Relaxed surfaces of Sc6Ga2N (Fm-3m)

Miller indices refer to the conventional cell with roughly a = 8.8 Å. A slab's termination, or an adsorbate's site, needn't be the most stable one. Unless it was free, the lattice is the bulk crystal's, which may come from another functional.

A (311) slab (8 Ga, 4 N and 24 Sc atoms, net moment 9.8 μB), relaxed in r2SCAN:
36
Lattice="6.2063 0 0 -3.1031 10.292 0 0 0 24.2172" pbc="T T F"
Sc 0 3.309 7.435
Sc -1.491 7.886 7.605
Sc 1.491 7.886 7.605
Ga 3.103 2.76 7.772
N 0 9.285 8.213
Sc 1.572 0.496 8.576
Sc 4.634 0.496 8.576
Sc 3.103 5.396 8.663
Ga 0 5.718 8.925
Sc 1.554 3.249 10.141
Sc 4.652 3.249 10.141
Ga 3.103 8.434 10.094
Sc 0 8.614 10.222
N 3.103 4.688 10.778
Sc -1.589 6.116 11.307
Sc 1.589 6.116 11.307
Sc 0 0.814 11.432
Ga 3.103 0.945 11.478
Ga 0 3.733 12.739
Sc 3.103 3.864 12.786
Sc -1.589 8.855 12.911
Sc 1.589 8.855 12.911
N 3.103 10.282 13.439
Sc 0 6.356 13.995
Sc 1.549 1.429 14.077
Sc 4.657 1.429 14.077
Ga 3.103 6.536 14.124
Ga 0 9.252 15.293
Sc 1.531 4.182 15.641
Sc 4.675 4.182 15.641
Sc 3.103 9.574 15.554
N 0 5.685 16.004
Ga 0 1.918 16.445
Sc -1.491 7.084 16.613
Sc 1.491 7.084 16.613
Sc 3.103 1.369 16.782
